Relaxed crystal structures

Ta2MoIr (Fm-3m), relaxed in r2SCAN:
{"group": "Fm-3m", "cell": {"a": 6.383}, "sites": [["Ta", "8c", 0.25, 0.25, 0.25], ["Mo", "4a", 0, 0, 0], ["Ir", "4b", 0.5, 0.5, 0.5]]}

W3Re (Fm-3m), relaxed in r2SCAN:
{"group": "Fm-3m", "cell": {"a": 6.298}, "sites": [["W", "4a", 0, 0, 0], ["W", "8c", 0.25, 0.25, 0.25], ["Re", "4b", 0.5, 0.5, 0.5]]}

MoZn6 (Fm-3m), relaxed in r2SCAN:
{"group": "Fm-3m", "cell": {"a": 7.62}, "sites": [["Mo", "4a", 0, 0, 0], ["Zn", "24d", 0, 0.25, 0.25]]}

NbZn6 (Fm-3m), relaxed in r2SCAN:
{"group": "Fm-3m", "cell": {"a": 7.783}, "sites": [["Nb", "4a", 0, 0, 0], ["Zn", "24d", 0, 0.25, 0.25]]}

V2MoRu (Fm-3m), relaxed in r2SCAN:
{"group": "Fm-3m", "cell": {"a": 6.037}, "sites": [["V", "8c", 0.25, 0.25, 0.25], ["Mo", "4a", 0, 0, 0], ["Ru", "4b", 0.5, 0.5, 0.5]]}

Nb2MoRu (Fm-3m), relaxed in r2SCAN:
{"group": "Fm-3m", "cell": {"a": 6.373}, "sites": [["Nb", "8c", 0.25, 0.25, 0.25], ["Mo", "4a", 0, 0, 0], ["Ru", "4b", 0.5, 0.5, 0.5]]}

Ta2MoTc (Fm-3m), relaxed in r2SCAN:
{"group": "Fm-3m", "cell": {"a": 6.386}, "sites": [["Ta", "8c", 0.25, 0.25, 0.25], ["Mo", "4a", 0, 0, 0], ["Tc", "4b", 0.5, 0.5, 0.5]]}

Ta2MoOs (F-43m), relaxed in r2SCAN:
{"group": "F-43m", "cell": {"a": 6.374}, "sites": [["Ta", "4a", 0, 0, 0], ["Mo", "4b", 0.5, 0.5, 0.5], ["Ta", "4c", 0.25, 0.25, 0.25], ["Os", "4d", 0.75, 0.75, 0.75]]}

Hf2MoIr (Fm-3m), relaxed in r2SCAN:
{"group": "Fm-3m", "cell": {"a": 6.537}, "sites": [["Hf", "8c", 0.25, 0.25, 0.25], ["Mo", "4a", 0, 0, 0], ["Ir", "4b", 0.5, 0.5, 0.5]]}

Ta2MoRe (Fm-3m), relaxed in r2SCAN:
{"group": "Fm-3m", "cell": {"a": 6.401}, "sites": [["Ta", "8c", 0.25, 0.25, 0.25], ["Mo", "4a", 0, 0, 0], ["Re", "4b", 0.5, 0.5, 0.5]]}
